Relaxed point defects in AgCuZnSiS4 (I-4)

Each is one defect in a periodic cell, named by the atoms that it adds and removes. Nearby atoms may have rearranged, and its site needn't be the most stable one. Unless it was free, the lattice is the bulk crystal's, which may come from another functional.

Ag in place of one S atom (Ag7Cu6S23Si6Zn6, charge -2, atomic moments summing to 0.6 μB), loosely relaxed in r2SCAN:
48
Lattice="2.6453 -7.936 -5.5143 -2.6453 7.936 -5.5143 10.5813 0 0" pbc="T T T"
S 3.831 -1.414 -9.655
S 8.99 -1.27 -9.639
S 6.644 1.314 -9.639
S 1.52 1.317 -9.364
Zn 10.488 -2.612 -8.419
Si 2.736 -0.1 -8.4
Si 7.761 -0.026 -8.384
Zn 5.186 -2.771 -8.281
Zn 5.327 2.746 -8.35
S 1.5 -1.388 -7.174
S 4.084 1.085 -7.191
S 9.025 1.095 -7.164
S 6.524 -1.233 -7.103
S 6.603 4.258 -7.063
S 9.166 -4.026 -7.04
S 3.891 -4.117 -6.918
S 1.561 4.232 -6.9
Zn 0.985 1.892 -6.848
Cu 10.399 -0.356 -6.177
Ag 7.96 2.695 -5.604
Cu -0.06 5.244 -5.621
Ag 2.686 -7.796 -5.506
Cu 5.297 0.032 -5.538
Cu 5.227 5.276 -5.53
Cu 5.214 -5.276 -5.415
Cu 10.402 -5.085 -5.411
Ag 8.04 -2.368 -5.443
Ag 2.66 -2.676 -5.275
Ag 3.01 1.877 -5.094
Ag 0.664 1.093 -4.309
S 6.5 -3.883 -4.083
S 4.067 3.915 -4.088
S 4.252 -1.304 -3.991
S 9.564 -1.012 -4.016
S 6.418 1.415 -4.022
S -1.228 4.016 -4.05
S 11.627 -3.904 -3.934
Zn 2.655 0.169 -2.965
Si 10.612 -2.518 -2.789
Si 5.248 2.709 -2.752
Si 5.374 -2.614 -2.74
Zn 7.965 0.218 -2.699
Si -0.09 2.636 -2.69
S 6.72 -1.412 -1.565
S 1.348 -1.386 -1.518
S 3.939 1.595 -1.478
S 9.109 1.671 -1.291
Ag 5.221 -0.055 -0.153

Ag in place of one Zn atom (Ag7Cu6S24Si6Zn5, charge -1), relaxed in r2SCAN:
48
Lattice="2.6453 -7.936 -5.5143 -2.6453 7.936 -5.5143 10.5813 0 0" pbc="T T T"
Ag 5.286 0.008 -11.012
Ag 10.555 -0.018 -11.01
S 1.622 1.225 -9.628
S 3.833 -1.371 -9.531
S 9.054 -1.333 -9.513
S 6.798 1.3 -9.503
Zn 5.287 -2.708 -8.283
Zn 10.582 -2.637 -8.269
Si 2.684 -0.023 -8.321
Ag 0 2.642 -8.282
Zn 5.291 2.645 -8.27
Si 7.902 -0.044 -8.222
S 3.965 -4.175 -6.997
S 9.243 -4.161 -7.03
S 6.563 -1.213 -7.012
S 1.351 -1.137 -7.038
S 3.979 1.121 -7.026
S 6.605 4.168 -7.026
S 9.16 1.024 -6.932
S 1.42 4.264 -6.932
Cu 5.354 -5.283 -5.514
Cu 10.539 -5.299 -5.51
Ag 7.941 -2.658 -5.508
Ag 2.674 -2.623 -5.508
Cu 0.016 -0.039 -5.518
Cu 5.292 -0.013 -5.518
Ag 2.632 2.601 -5.546
Ag 7.948 2.686 -5.545
Cu -0.022 5.324 -5.518
Cu 5.289 5.301 -5.518
S 11.612 -3.865 -4.11
S 6.432 -3.943 -3.987
S 4.17 -1.314 -3.999
S 9.389 -1.278 -4.02
S 1.133 1.32 -4.016
S 6.433 1.347 -4.049
S 4.148 3.94 -4.049
S -1.133 3.968 -4.016
Si 10.541 -2.62 -2.807
Zn 2.642 -0.012 -2.754
Zn 7.939 0.059 -2.767
Si 0 2.644 -2.756
Si 5.292 2.644 -2.786
Si 5.323 -2.602 -2.707
S 1.291 -1.508 -1.519
S 6.662 -1.434 -1.495
S 3.988 1.508 -1.517
S 9.264 1.525 -1.483

Cu in place of one S atom (Ag6Cu7S23Si6Zn6, charge +1), relaxed in r2SCAN:
48
Lattice="2.6453 -7.936 -5.5143 -2.6453 7.936 -5.5143 10.5813 0 0" pbc="T T T"
S 9.067 -1.311 -9.594
S 1.528 1.347 -9.572
S 3.842 -1.222 -9.538
S 6.782 1.363 -9.514
Zn 10.633 -2.633 -8.389
Zn 5.342 -2.605 -8.324
Si 7.959 0.025 -8.314
Si 2.675 0.067 -8.275
Zn 0.097 2.698 -8.268
Zn 5.245 2.619 -8.185
S 9.268 -4.099 -7.109
S 1.382 -1.183 -7.088
S 9.278 1.181 -7.057
S 4.006 -4.078 -7.033
S 6.643 -1.1 -7.042
S 6.643 4.206 -7.028
S 3.783 1.261 -6.862
S 1.452 4.102 -6.943
Cu 10.519 -0.165 -5.719
Ag 13.196 -7.85 -5.558
Cu 5.277 0.065 -5.614
Cu 0.126 5.403 -5.604
Cu 5.315 -5.249 -5.544
Cu 10.504 -5.239 -5.538
Ag 2.653 -2.634 -5.498
Ag 7.988 -2.585 -5.538
Ag 7.976 2.707 -5.541
Cu 5.218 5.253 -5.474
Ag 2.032 1.974 -4.636
S 4.271 -1.385 -4.083
S 6.42 1.376 -4.098
S 4 3.832 -4.149
S -1.035 4.029 -4.143
S 6.524 -3.959 -4.043
S 11.744 -3.97 -4.043
S 9.533 -1.205 -3.998
Cu 0.454 0.461 -3.203
Si 0.127 2.73 -2.869
Si 5.353 -2.7 -2.751
Si 10.63 -2.666 -2.781
Zn 2.938 -0.024 -2.821
Zn 7.836 0.095 -2.763
Si 5.279 2.691 -2.836
S 1.363 -1.394 -1.606
S 9.279 1.609 -1.602
S 6.66 -1.505 -1.527
S 4.024 1.546 -1.509
Ag 5.375 0.018 -0.054

Cu in place of one S atom (Ag6Cu7S23Si6Zn6, charge +3), loosely relaxed in r2SCAN:
48
Lattice="2.6453 -7.936 -5.5143 -2.6453 7.936 -5.5143 10.5813 0 0" pbc="T T T"
S 9.081 -1.352 -9.571
S 6.756 1.231 -9.563
S 3.81 -1.307 -9.541
S 1.523 1.341 -9.55
Zn 10.608 -2.69 -8.381
Si 2.648 0 -8.309
Si 7.932 -0.044 -8.301
Zn 0.012 2.595 -8.274
Zn 5.315 2.563 -8.276
Zn 5.245 -2.628 -8.235
S 1.356 -1.226 -7.087
S 3.899 -4.116 -6.968
S 9.257 -4.112 -7.031
S 6.647 -1.18 -7.004
S 3.971 1.079 -7.003
S 9.221 1.138 -7.034
S 1.3 4.139 -7.033
S 6.6 4.159 -7.026
Cu 10.303 -0.392 -5.835
Ag 2.904 2.832 -5.727
Cu 5.344 -0.023 -5.551
Ag 13.106 -7.786 -5.473
Cu 5.253 -5.176 -5.492
Ag 2.608 -2.584 -5.471
Ag 8.096 -2.5 -5.472
Ag 7.907 2.658 -5.549
Cu 5.248 5.247 -5.491
Cu 0.05 5.344 -5.536
Cu 10.408 -5.211 -5.435
S 6.559 -3.973 -4.054
S 4.268 -1.41 -4.058
S -1.094 3.926 -4.11
S 11.721 -3.973 -4.015
S 6.384 1.357 -4.042
S 4.085 3.975 -3.974
S 9.564 -1.138 -3.899
Si 5.363 -2.734 -2.774
Si 5.272 2.664 -2.769
Si 10.601 -2.697 -2.743
Zn 7.759 0.065 -2.693
Cu 0.317 0.41 -2.661
Si -0.063 2.679 -2.705
Zn 3.126 -0.3 -2.46
S 6.609 -1.551 -1.474
S 1.29 -1.422 -1.482
S 3.908 1.602 -1.48
S 9.076 1.621 -1.425
Ag 5.2 -0.013 -0.128

Cu in place of one S atom (Ag6Cu7S23Si6Zn6, charge -1), relaxed in r2SCAN:
48
Lattice="2.6453 -7.936 -5.5143 -2.6453 7.936 -5.5143 10.5813 0 0" pbc="T T T"
S 9.034 -1.245 -9.573
S 3.81 -1.313 -9.526
S 1.496 1.314 -9.543
S 6.734 1.347 -9.5
Zn 10.511 -2.585 -8.328
Si 2.661 0.012 -8.292
Si 7.881 0.019 -8.288
Zn 5.231 -2.728 -8.247
Zn 0.074 2.692 -8.233
Zn 5.289 2.652 -8.219
S 3.886 -4.219 -7.062
S 1.412 -1.24 -7.06
S 9.163 -4.025 -7.003
S 6.599 -1.146 -7.017
S 3.909 1.178 -6.991
S 9.21 1.166 -7.04
S 6.633 4.212 -7.003
S 1.498 4.008 -6.902
Cu 10.31 -0.406 -5.897
Cu 5.281 -5.275 -5.542
Ag 2.737 -2.712 -5.464
Cu 5.269 0.026 -5.512
Ag 7.93 2.665 -5.487
Cu 0.095 5.213 -5.54
Ag 2.674 7.9 -5.53
Cu 10.433 -5.128 -5.406
Ag 8.061 -2.386 -5.357
Cu 5.255 5.24 -5.428
Ag 2.559 1.86 -4.889
S 6.543 -3.987 -4.054
S 4.046 3.872 -4.066
S 11.723 -3.918 -3.956
S 4.304 -1.466 -4
S 6.398 1.362 -3.984
S -1.246 4.091 -4.042
S 9.611 -1.058 -3.846
Cu 0.581 0.709 -3.835
Zn 2.743 0.051 -3.097
Si -0.18 2.57 -2.87
Si 5.374 -2.756 -2.72
Si 10.683 -2.583 -2.65
Si 5.239 2.682 -2.717
Zn 7.845 0.134 -2.593
S 6.648 -1.554 -1.47
S 1.453 -1.473 -1.457
S 4.005 1.489 -1.47
S 9.082 1.641 -1.33
Ag -0.007 0.057 -0.132

Cu in place of one S atom (Ag6Cu7S23Si6Zn6, charge -3), relaxed in r2SCAN:
48
Lattice="2.6453 -7.936 -5.5143 -2.6453 7.936 -5.5143 10.5813 0 0" pbc="T T T"
S 8.977 -1.279 -9.652
S 3.89 -1.39 -9.639
S 6.667 1.321 -9.59
S 1.618 1.307 -9.482
Zn 10.499 -2.61 -8.456
Si 2.786 -0.088 -8.372
Zn 5.21 -2.842 -8.314
Si 7.784 -0.04 -8.35
Zn 5.317 2.699 -8.286
Zn 0.958 2.17 -7.282
S 1.507 -1.375 -7.219
S 9.104 -3.978 -7.097
S 6.542 -1.289 -7.119
S 9.079 1.022 -7.116
S 4.049 1.117 -7.084
S 3.862 -4.16 -6.979
S 6.592 4.224 -7.012
S 1.594 4.344 -6.917
Cu 0.363 0.17 -6.164
Ag 2.627 -7.776 -5.553
Cu 5.385 -0.009 -5.582
Ag 7.995 2.639 -5.623
Cu 5.283 -5.239 -5.521
Cu -0.042 5.238 -5.544
Cu 5.184 5.21 -5.469
Cu 10.299 -4.98 -5.398
Ag 8.074 -2.308 -5.36
Ag 2.654 -2.699 -5.303
Ag 2.355 1.656 -5.172
S 3.959 3.769 -4.178
S 6.547 -3.908 -4.077
S 4.314 -1.334 -4.06
S -1.232 3.991 -4.059
S 6.431 1.4 -4.024
S 11.591 -3.86 -3.921
S 9.58 -0.958 -3.878
Cu 0.492 0.757 -3.855
Zn 2.656 0.159 -3.088
Si 5.431 -2.572 -2.785
Si 5.215 2.69 -2.799
Si 10.596 -2.506 -2.698
Si -0.14 2.543 -2.75
Zn 7.966 0.262 -2.624
S 6.757 -1.422 -1.555
S 3.988 1.557 -1.489
S 1.343 -1.431 -1.422
S 9.045 1.753 -1.223
Ag 5.29 -0.044 -0.141

Cu in place of one S atom (Ag6Cu7S23Si6Zn6, charge -2, atomic moments summing to 0.6 μB), relaxed in r2SCAN:
48
Lattice="2.6453 -7.936 -5.5143 -2.6453 7.936 -5.5143 10.5813 0 0" pbc="T T T"
S 3.918 -1.395 -9.646
S 9.005 -1.302 -9.634
S 6.695 1.326 -9.558
S 1.626 1.276 -9.497
Zn 10.518 -2.674 -8.45
Si 2.803 -0.112 -8.379
Zn 5.253 -2.813 -8.306
Si 7.845 -0.032 -8.342
Zn 5.333 2.709 -8.269
Zn 0.908 2.141 -7.393
S 1.504 -1.382 -7.23
S 9.087 -4.008 -7.092
S 6.578 -1.243 -7.098
S 4.031 1.119 -7.084
S 9.145 1.071 -7.104
S 3.893 -4.135 -6.961
S 6.605 4.256 -7.007
S 1.54 4.282 -6.913
Cu 0.373 0.153 -6.129
Cu 5.357 0.006 -5.572
Ag 7.968 2.656 -5.611
Cu -0.048 5.291 -5.555
Ag 2.602 -7.785 -5.542
Cu 5.295 -5.245 -5.512
Cu 5.175 5.225 -5.471
Cu 10.306 -4.989 -5.39
Ag 8.063 -2.34 -5.364
Ag 2.635 -2.697 -5.322
Ag 2.362 1.72 -5.178
S 3.962 3.771 -4.187
S 6.533 -3.913 -4.062
S 4.278 -1.338 -4.053
S -1.181 3.965 -4.066
S 6.433 1.388 -4.031
S 11.595 -3.856 -3.924
S 9.559 -0.961 -3.898
Cu 0.477 0.783 -3.86
Zn 2.648 0.107 -3.065
Si 5.396 -2.6 -2.771
Si 5.211 2.678 -2.817
Si 10.595 -2.495 -2.723
Si -0.107 2.555 -2.689
Zn 7.942 0.24 -2.613
S 1.361 -1.375 -1.475
S 6.705 -1.436 -1.536
S 3.934 1.533 -1.546
S 9.038 1.747 -1.224
Ag 5.284 0.028 -0.132

Cu in place of one Si atom (Ag6Cu7S24Si5Zn6, charge -3), relaxed in r2SCAN:
48
Lattice="2.6453 -7.936 -5.5143 -2.6453 7.936 -5.5143 10.5813 0 0" pbc="T T T"
S 3.807 -1.324 -9.533
S 9.043 -1.293 -9.517
S 1.542 1.319 -9.542
S 6.761 1.337 -9.481
Zn 10.628 -2.7 -8.426
Si 2.648 -0.03 -8.284
Si 7.934 0.017 -8.259
Zn 0.001 2.643 -8.289
Zn 5.293 2.644 -8.204
Zn 5.254 -2.698 -8.149
S 1.308 -1.169 -7.073
S 9.252 -4.142 -7.036
S 6.636 -1.116 -6.994
S 3.953 1.118 -7.004
S 9.271 1.133 -7.012
S 1.311 4.153 -7.012
S 6.631 4.171 -7.004
S 4.051 -4.09 -6.909
Ag 7.934 -7.915 -5.508
Cu 5.347 -5.251 -5.515
Cu 10.554 -5.325 -5.507
Ag 7.937 -2.675 -5.518
Ag 2.645 -2.647 -5.538
Cu 0.056 -0.029 -5.525
Cu 5.287 -0.003 -5.501
Ag 7.962 2.634 -5.491
Ag 2.625 2.659 -5.491
Cu -0.069 5.315 -5.533
Cu 5.294 5.289 -5.501
S 1.194 1.264 -4.115
S -1.184 4.018 -4.109
S 6.471 -3.982 -3.962
S 11.693 -3.959 -4.027
S 4.184 -1.357 -4.002
S 9.412 -1.322 -4.02
S 6.423 1.313 -4.007
S 4.16 3.975 -4.004
Zn 2.602 0.05 -2.907
Si 10.577 -2.613 -2.772
Si 5.293 2.644 -2.761
Si 5.293 -2.665 -2.743
Cu 0.013 2.637 -2.736
Zn 7.967 0.052 -2.629
S 1.333 -1.476 -1.557
S 6.589 -1.532 -1.476
S 3.982 1.492 -1.521
S 9.184 1.441 -1.398
Ag 0.002 0.006 -0.01

Cu in place of one Si atom (Ag6Cu7S24Si5Zn6, charge -2, atomic moments summing to 0.9 μB), relaxed in r2SCAN:
48
Lattice="2.6453 -7.936 -5.5143 -2.6453 7.936 -5.5143 10.5813 0 0" pbc="T T T"
S 3.804 -1.325 -9.527
S 9.066 -1.32 -9.513
S 1.536 1.321 -9.536
S 6.765 1.314 -9.483
Zn 10.649 -2.711 -8.394
Si 2.655 -0.02 -8.28
Si 7.941 -0.004 -8.262
Zn 0.001 2.643 -8.281
Zn 5.263 -2.692 -8.161
Zn 5.293 2.645 -8.218
S 1.326 -1.171 -7.055
S 9.261 -4.153 -7.033
S 6.636 -1.127 -6.992
S 3.964 1.122 -7.002
S 9.267 1.125 -7.014
S 1.315 4.161 -7.013
S 6.622 4.168 -7.003
S 4.051 -4.092 -6.91
Ag 7.918 -7.914 -5.52
Ag 13.221 -7.926 -5.517
Cu 10.539 -5.33 -5.505
Cu 5.346 -5.25 -5.508
Ag 2.652 -2.654 -5.525
Ag 7.954 -2.669 -5.526
Cu 0.063 -0.025 -5.538
Cu 5.295 -0.007 -5.503
Ag 2.632 2.646 -5.515
Ag 7.95 2.642 -5.516
Cu -0.067 5.314 -5.542
Cu 5.287 5.294 -5.503
S 1.169 1.288 -4.123
S -1.164 3.997 -4.124
S 6.466 -3.959 -3.968
S 11.697 -3.966 -4.022
S 4.164 -1.332 -4
S 9.422 -1.322 -4.014
S 6.428 1.315 -4.009
S 4.155 3.972 -4.008
Zn 2.584 0.06 -2.881
Si 10.574 -2.625 -2.769
Si 5.292 2.644 -2.768
Si 5.288 -2.645 -2.745
Cu 0.004 2.643 -2.721
Zn 7.963 0.045 -2.645
S 1.319 -1.474 -1.541
S 6.591 -1.52 -1.475
S 3.969 1.504 -1.518
S 9.18 1.444 -1.397

Zn in place of one S atom (Ag6Cu6S23Si6Zn7, charge +2), loosely relaxed in r2SCAN:
48
Lattice="2.6453 -7.936 -5.5143 -2.6453 7.936 -5.5143 10.5813 0 0" pbc="T T T"
S 9.06 -1.3 -9.596
S 3.813 -1.285 -9.548
S 1.503 1.332 -9.536
S 6.774 1.317 -9.532
Zn 10.511 -2.649 -8.351
Zn 5.284 -2.594 -8.257
Si 2.653 0.016 -8.305
Si 7.924 -0.011 -8.306
Zn 0.008 2.653 -8.275
Zn 5.318 2.628 -8.232
S 1.386 -1.24 -7.078
S 3.97 -4.114 -6.988
S 9.196 -4.107 -7.033
S 6.67 -1.167 -7.006
S 3.947 1.104 -6.969
S 9.231 1.157 -7.037
S 1.37 4.109 -6.982
S 6.639 4.225 -7.021
Cu 10.392 -0.35 -5.811
Cu 5.289 -5.263 -5.496
Cu 10.473 -5.217 -5.492
Cu 5.364 -0.023 -5.548
Ag 7.918 2.675 -5.534
Cu 5.236 5.249 -5.475
Cu 0.044 5.319 -5.536
Ag 2.651 -2.644 -5.448
Ag 8.082 -2.517 -5.399
Ag 2.556 2.456 -5.425
S 4.281 -1.412 -4.061
Zn 0.878 1.005 -4.064
S -1.14 4.011 -4.072
S 6.528 -3.985 -4.035
S 11.71 -3.947 -4.014
S 6.397 1.364 -4.037
S 4.04 3.929 -4.044
S 9.56 -1.125 -3.927
Si 5.252 2.67 -2.784
Si 5.376 -2.726 -2.746
Si 10.643 -2.618 -2.734
Zn 7.84 0.081 -2.71
Si -0.084 2.786 -2.676
Zn 3.019 -0.237 -2.587
S 6.632 -1.523 -1.491
S 1.375 -1.437 -1.49
S 3.932 1.543 -1.5
S 9.195 1.607 -1.461
Ag 5.295 0.019 -0.064
Ag -0.014 0.071 -0.054

Zn in place of one S atom (Ag6Cu6S23Si6Zn7, charge -2), relaxed in r2SCAN:
48
Lattice="2.6453 -7.936 -5.5143 -2.6453 7.936 -5.5143 10.5813 0 0" pbc="T T T"
S 8.985 -1.32 -9.59
S 6.655 1.276 -9.581
S 3.829 -1.389 -9.545
S 1.541 1.297 -9.511
Zn 10.496 -2.628 -8.34
Si 2.705 -0.055 -8.296
Si 7.788 -0.055 -8.339
Zn 5.287 2.641 -8.276
Zn 5.202 -2.813 -8.235
Zn 0.098 2.61 -8.067
S 1.37 -1.236 -7.111
S 9.034 1.109 -7.074
S 9.139 -4.043 -7.003
S 6.58 -1.269 -7.042
S 4.02 1.101 -7.043
S 1.506 4.141 -6.975
S 6.578 4.133 -6.976
S 3.846 -4.188 -6.948
Cu 0.487 0.667 -6.344
Cu 5.267 -5.259 -5.503
Cu 5.352 -0.026 -5.534
Cu 10.405 -5.105 -5.353
Ag 2.59 -2.644 -5.395
Ag 2.355 2.152 -5.374
Ag 7.917 2.644 -5.446
Cu 0.072 5.089 -5.424
Cu 5.191 5.171 -5.431
Ag 8.101 -2.356 -5.3
S 6.531 -3.948 -4.066
S 3.993 3.779 -4.07
S 4.263 -1.377 -4.027
Zn 0.765 0.839 -3.983
S 11.707 -3.958 -3.868
S 6.42 1.312 -3.943
S -1.241 3.967 -3.935
S 9.673 -1.095 -3.822
Zn 2.643 0.018 -2.917
Si 5.379 -2.651 -2.78
Si -0.152 2.504 -2.697
Si 5.239 2.638 -2.712
Si 10.633 -2.617 -2.579
Zn 7.974 0.084 -2.611
S 6.683 -1.53 -1.499
S 3.972 1.513 -1.448
S 1.372 -1.63 -1.275
S 9.06 1.606 -1.231
Ag 5.238 -0.108 -0.095
Ag -0.004 0.031 -0.04

Zn in place of one S atom (Ag6Cu6S23Si6Zn7, charge +1, atomic moments summing to 0.6 μB), relaxed in r2SCAN:
48
Lattice="2.6453 -7.936 -5.5143 -2.6453 7.936 -5.5143 10.5813 0 0" pbc="T T T"
S 3.804 -1.309 -9.557
S 9.064 -1.276 -9.583
S 1.504 1.325 -9.537
S 6.77 1.316 -9.53
Zn 10.5 -2.613 -8.314
Si 2.656 -0.001 -8.311
Si 7.919 -0.002 -8.298
Zn 0.014 2.654 -8.277
Zn 5.244 -2.639 -8.244
Zn 5.32 2.627 -8.241
S 1.387 -1.218 -7.063
S 3.924 -4.135 -7
S 9.19 -4.096 -7.012
S 6.659 -1.174 -7.021
S 3.987 1.073 -7.007
S 9.227 1.163 -7.029
S 1.367 4.096 -6.97
S 6.632 4.209 -7.015
Cu 10.391 -0.32 -5.787
Cu 5.276 -5.272 -5.524
Cu 10.475 -5.204 -5.47
Cu 5.371 -0.035 -5.524
Ag 2.694 2.513 -5.489
Ag 7.922 2.675 -5.513
Cu 0.022 5.299 -5.536
Cu 5.259 5.258 -5.461
Ag 2.652 -2.648 -5.446
Ag 8.029 -2.521 -5.391
S 4.3 -1.441 -4.052
S 6.511 -4.009 -4.025
S 11.705 -3.942 -3.998
Zn 1.04 1.05 -4.024
S 6.407 1.354 -4.017
S 4.07 3.939 -4.015
S -1.214 4.063 -4.047
S 9.53 -1.152 -3.925
Zn 2.893 -0.128 -2.824
Si -0.121 2.738 -2.751
Si 5.259 2.659 -2.752
Si 5.376 -2.728 -2.734
Si 10.636 -2.606 -2.72
Zn 7.876 0.095 -2.682
S 6.642 -1.532 -1.485
S 1.391 -1.442 -1.508
S 3.947 1.504 -1.505
S 9.174 1.609 -1.431
Ag -0.005 0.062 -0.072
Ag 5.3 -0.006 -0.049

Zn in place of one S atom (Ag6Cu6S23Si6Zn7, charge -1, atomic moments summing to 0.6 μB), relaxed in r2SCAN:
48
Lattice="2.6453 -7.936 -5.5143 -2.6453 7.936 -5.5143 10.5813 0 0" pbc="T T T"
S 3.848 -1.377 -9.58
S 9.007 -1.291 -9.585
S 1.526 1.281 -9.542
S 6.691 1.314 -9.515
Zn 5.228 -2.767 -8.252
Zn 10.479 -2.628 -8.341
Si 2.708 -0.06 -8.336
Si 7.852 -0.018 -8.306
Zn 0.045 2.671 -8.228
Zn 5.288 2.66 -8.228
S 1.411 -1.266 -7.135
S 9.131 1.186 -7.065
S 3.873 -4.201 -6.982
S 9.116 -4.038 -7.008
S 6.614 -1.22 -7.025
S 3.987 1.095 -7.044
S 6.615 4.169 -6.957
S 1.478 4.01 -6.929
Cu 0.512 0.558 -6.3
Cu 5.272 -5.276 -5.504
Cu 5.313 -0.039 -5.52
Cu 0.067 5.139 -5.497
Cu 10.359 -5.091 -5.364
Ag 2.641 -2.669 -5.436
Ag 7.909 2.634 -5.424
Cu 5.204 5.19 -5.416
Ag 8.063 -2.387 -5.292
Ag 2.478 1.908 -5.143
S 3.998 3.785 -4.082
S 6.516 -3.971 -4.039
S 4.255 -1.435 -4.003
S -1.232 4.006 -3.966
S 11.681 -3.912 -3.926
Zn 0.611 0.8 -3.919
S 6.405 1.298 -3.948
S 9.612 -1.089 -3.808
Zn 2.739 0.082 -3.022
Si 5.342 -2.729 -2.722
Si -0.213 2.554 -2.672
Si 5.235 2.644 -2.727
Si 10.637 -2.586 -2.598
Zn 7.904 0.073 -2.563
S 6.629 -1.567 -1.459
S 3.959 1.495 -1.474
S 1.439 -1.53 -1.397
S 9.027 1.621 -1.219
Ag -0.002 0.021 -0.093
Ag 5.289 -0.023 -0.058

Zn in place of one Ag atom (Ag5Cu6S24Si6Zn7, charge +1), relaxed in r2SCAN:
48
Lattice="2.6453 -7.936 -5.5143 -2.6453 7.936 -5.5143 10.5813 0 0" pbc="T T T"
Ag 5.292 -0.008 -11.011
S 3.77 -1.352 -9.558
S 9.152 -1.25 -9.646
S 1.434 1.244 -9.645
S 6.811 1.341 -9.559
Zn 5.3 -2.651 -8.29
Zn 10.596 -2.673 -8.299
Si 2.628 -0.047 -8.308
Si 7.956 0.04 -8.308
Zn 5.284 2.644 -8.289
Zn -0.013 2.664 -8.298
S 6.658 -1.133 -7.064
S 3.926 1.123 -7.064
S 3.977 -4.145 -7.001
S 9.281 -4.145 -7.022
S 1.301 -1.149 -7.039
S 9.283 1.139 -7.038
S 1.303 4.134 -7.021
S 6.606 4.139 -7
Cu 5.292 -0.004 -5.552
Cu 5.284 -5.303 -5.516
Cu 10.618 -5.263 -5.509
Ag 7.93 -2.656 -5.511
Ag 2.643 -2.622 -5.534
Cu 0.001 -0.004 -5.508
Ag 2.657 2.644 -5.51
Ag 7.94 2.614 -5.533
Cu -0.036 5.25 -5.508
Cu 5.304 5.295 -5.509
S 6.408 -3.978 -4.023
S 11.716 -3.895 -3.99
S 4.145 -1.32 -4.015
S 9.419 -1.306 -4.002
S 1.163 1.299 -4.001
S 6.438 1.312 -4.016
S -1.132 3.885 -3.989
S 4.176 3.968 -4.022
Si 5.273 -2.655 -2.763
Si 5.31 2.645 -2.762
Si 10.531 -2.625 -2.734
Zn 2.686 0.012 -2.729
Zn 7.894 -0.021 -2.729
Si 0.051 2.616 -2.731
S 6.585 -1.532 -1.483
S 3.999 1.52 -1.483
S 1.249 -1.445 -1.388
S 9.337 1.433 -1.385
Zn 0.008 -0.005 -0.005

Zn in place of one Si atom (Ag6Cu6S24Si5Zn7, charge -2), relaxed in r2SCAN:
48
Lattice="2.6453 -7.936 -5.5143 -2.6453 7.936 -5.5143 10.5813 0 0" pbc="T T T"
Ag 0.015 -0.002 -11.017
Ag 5.297 0.008 -11.017
S 3.8 -1.326 -9.534
S 9.041 -1.296 -9.52
S 1.541 1.317 -9.538
S 6.769 1.338 -9.494
Zn 10.588 -2.672 -8.368
Si 2.648 -0.028 -8.277
Si 7.935 0.025 -8.263
Zn 0.004 2.642 -8.287
Zn 5.281 -2.667 -8.192
Zn 5.295 2.645 -8.219
S 1.31 -1.163 -7.056
S 9.25 -4.15 -7.024
S 6.637 -1.114 -6.999
S 3.958 1.121 -7.009
S 9.271 1.137 -7.009
S 1.309 4.151 -7.005
S 6.631 4.172 -7.01
S 4.063 -4.054 -6.902
Cu 5.345 -5.277 -5.515
Cu 10.572 -5.296 -5.496
Ag 7.93 -2.666 -5.52
Ag 2.629 -2.629 -5.523
Cu 0.022 -0.03 -5.523
Cu 5.29 0 -5.507
Ag 7.943 2.629 -5.511
Ag 2.644 2.661 -5.51
Cu -0.06 5.306 -5.536
Cu 5.295 5.288 -5.508
S 1.233 1.236 -4.117
S -1.23 4.044 -4.108
S 6.465 -3.982 -3.975
S 11.705 -3.955 -4.023
S 4.189 -1.359 -4.011
S 9.413 -1.326 -4.021
S 6.423 1.318 -4.01
S 4.161 3.973 -4.012
Zn 2.642 0.018 -2.859
Si 10.58 -2.617 -2.77
Si 5.29 2.645 -2.759
Si 5.291 -2.675 -2.746
Zn 7.94 0.023 -2.675
Zn 0.01 2.642 -2.749
S 1.329 -1.478 -1.541
S 6.589 -1.536 -1.483
S 3.986 1.49 -1.508
S 9.166 1.413 -1.397

Zn in place of one Si atom (Ag6Cu6S24Si5Zn7, charge -1, atomic moments summing to 0.9 μB), relaxed in r2SCAN:
48
Lattice="2.6453 -7.936 -5.5143 -2.6453 7.936 -5.5143 10.5813 0 0" pbc="T T T"
S 3.802 -1.325 -9.527
S 9.048 -1.3 -9.523
S 1.531 1.318 -9.535
S 6.767 1.323 -9.486
Zn 10.588 -2.668 -8.369
Si 2.653 -0.02 -8.275
Si 7.935 0.008 -8.258
Zn 0.003 2.642 -8.278
Zn 5.291 -2.664 -8.196
Zn 5.294 2.645 -8.217
S 9.258 -4.151 -7.018
S 1.317 -1.168 -7.047
S 6.636 -1.124 -6.986
S 3.963 1.123 -7.002
S 9.271 1.129 -7.007
S 1.311 4.159 -7.005
S 6.625 4.168 -7.002
S 4.073 -4.067 -6.908
Ag 7.928 -7.922 -5.517
Cu 5.348 -5.268 -5.512
Cu 10.548 -5.309 -5.506
Ag 7.943 -2.664 -5.525
Ag 2.638 -2.64 -5.532
Cu 0.035 -0.029 -5.537
Cu 5.294 -0.004 -5.509
Ag 7.945 2.63 -5.525
Ag 2.641 2.66 -5.525
Cu -0.051 5.312 -5.544
Cu 5.289 5.291 -5.509
S 1.23 1.237 -4.122
S -1.228 4.049 -4.117
S 6.466 -3.967 -3.969
S 11.706 -3.962 -4.019
S 4.18 -1.35 -4.009
S 9.419 -1.324 -4.013
S 6.424 1.316 -4.008
S 4.16 3.971 -4.008
Zn 2.64 0.02 -2.857
Si 10.575 -2.626 -2.765
Zn 0.004 2.642 -2.755
Si 5.293 2.644 -2.762
Si 5.293 -2.655 -2.741
Zn 7.935 0.016 -2.679
S 1.325 -1.475 -1.533
S 6.591 -1.524 -1.469
S 3.974 1.5 -1.505
S 9.159 1.418 -1.395
Ag 0.01 -0.002 -0.007
